Relaxed point defects in AgTlMg3Te5 (P1)

Each is one defect in a periodic cell, named by the atoms that it adds and removes. Nearby atoms may have rearranged, and its site needn't be the most stable one. Unless it was free, the lattice is the bulk crystal's, which may come from another functional.

One Ag vacancy (Ag5Mg18Te30Tl6), relaxed in r2SCAN+rVV10:
59
Lattice="10.5838 2.2286 -5.458 7.9197 6.6681 -16.4138 21.1862 17.8028 -5.4326" pbc="T T T"
Te 29.101 19.166 -22.128
Ag 27.804 16.728 -21.878
Te 25.179 17.178 -21.041
Tl 23.793 14.686 -20.723
Tl 32.962 22.504 -20.643
Te 30.246 23.083 -20.101
Te 21.072 15.129 -19.942
Mg 19.83 12.614 -19.832
Mg 29.141 20.554 -19.724
Te 17.243 13.072 -18.811
Te 26.501 20.877 -18.821
Mg 15.869 10.615 -18.657
Mg 25.138 18.456 -18.545
Te 22.473 18.888 -17.787
Te 30.422 18.931 -17.782
Mg 21.111 16.442 -17.46
Mg 11.744 8.652 -17.433
Te 17.185 9.147 -16.712
Te 26.47 16.935 -16.669
Ag 15.889 6.702 -16.44
Ag 25.162 14.499 -16.402
Te 13.258 7.145 -15.606
Te 22.533 14.942 -15.572
Tl 21.154 12.441 -15.261
Tl 30.484 20.218 -15.14
Te 18.444 12.933 -14.46
Te 27.74 20.751 -14.436
Mg 17.203 10.434 -14.28
Mg 26.479 18.266 -14.248
Te 14.596 10.847 -13.343
Te 23.855 18.657 -13.33
Mg 13.251 8.396 -13.11
Mg 22.5 16.222 -13.079
Te 10.564 8.842 -12.376
Te 27.792 16.701 -12.299
Mg 9.18 6.367 -12.099
Mg 18.494 14.246 -11.985
Te 14.592 6.891 -11.22
Te 23.82 14.714 -11.186
Ag 13.223 4.479 -10.934
Ag 22.519 12.274 -10.934
Te 10.594 4.952 -10.14
Te 19.909 12.768 -10.079
Tl 18.534 10.266 -9.76
Tl 27.801 18.157 -9.732
Te 15.808 10.717 -8.979
Te 25.065 18.501 -8.954
Mg 14.566 8.218 -8.805
Mg 23.757 16.018 -8.746
Te 11.959 8.618 -7.87
Te 21.241 16.538 -7.663
Mg 10.637 6.151 -7.597
Mg 19.909 14.089 -7.594
Te 7.943 6.652 -6.875
Mg 6.641 4.159 -6.466
Mg 15.846 12.032 -6.502
Te 11.786 4.505 -5.737
Te 8.206 2.666 -4.704
Te 5.28 4.392 -1.417
